Relaxed crystal structures

Cu2WO4 (P-1), relaxed in HSE06:
{"group": "P-1", "cell": {"a": 5.872, "b": 8.431, "c": 8.171, "alpha": 108.53, "beta": 94.89, "gamma": 89.47}, "sites": [["Cu", "1a", 0, 0, 0], ["Cu", "1b", 0, 0, 0.5], ["Cu", "2i", 0.1021, 0.3423, 0.0264], ["Cu", "2i", 0.1293, 0.2344, 0.3333], ["Cu", "2i", 0.2539, 0.7126, 0.4116], ["W", "2i", 0.3711, 0.665, 0.7953], ["W", "2i", 0.4831, 0.0633, 0.8154], ["O", "2i", 0.1606, 0.6816, 0.6191], ["O", "2i", 0.1794, 0.5797, 0.9038], ["O", "2i", 0.2371, 0.056, 0.6741], ["O", "2i", 0.3112, 0.8419, 0.2678], ["O", "2i", 0.2996, 0.9256, 0.9549], ["O", "2i", 0.3969, 0.2616, -0.0056], ["O", "2i", 0.4238, 0.1634, 0.2787], ["O", "2i", 0.5347, 0.4976, 0.6913]]}

Cu2MgBr4 (I-42m), relaxed in HSE06:
{"group": "I-42m", "cell": {"a": 5.793, "c": 11.446}, "sites": [["Cu", "4d", 0, 0.5, 0.25], ["Mg", "2a", 0, 0, 0], ["Br", "8i", 0.2488, 0.2488, 0.3736]]}

Cu2CdCl4 (P-42m), relaxed in HSE06:
{"group": "P-42m", "cell": {"a": 5.51, "c": 5.672}, "sites": [["Cu", "2e", 0.5, 0, 0], ["Cd", "1b", 0.5, 0.5, 0.5], ["Cl", "4n", 0.2445, 0.2445, 0.2349]]}

Cu2CdCl4 (I-42m), relaxed in HSE06:
{"group": "I-42m", "cell": {"a": 5.503, "c": 11.448}, "sites": [["Cu", "4d", 0, 0.5, 0.25], ["Cd", "2a", 0, 0, 0], ["Cl", "8i", 0.2535, 0.2535, 0.1332]]}
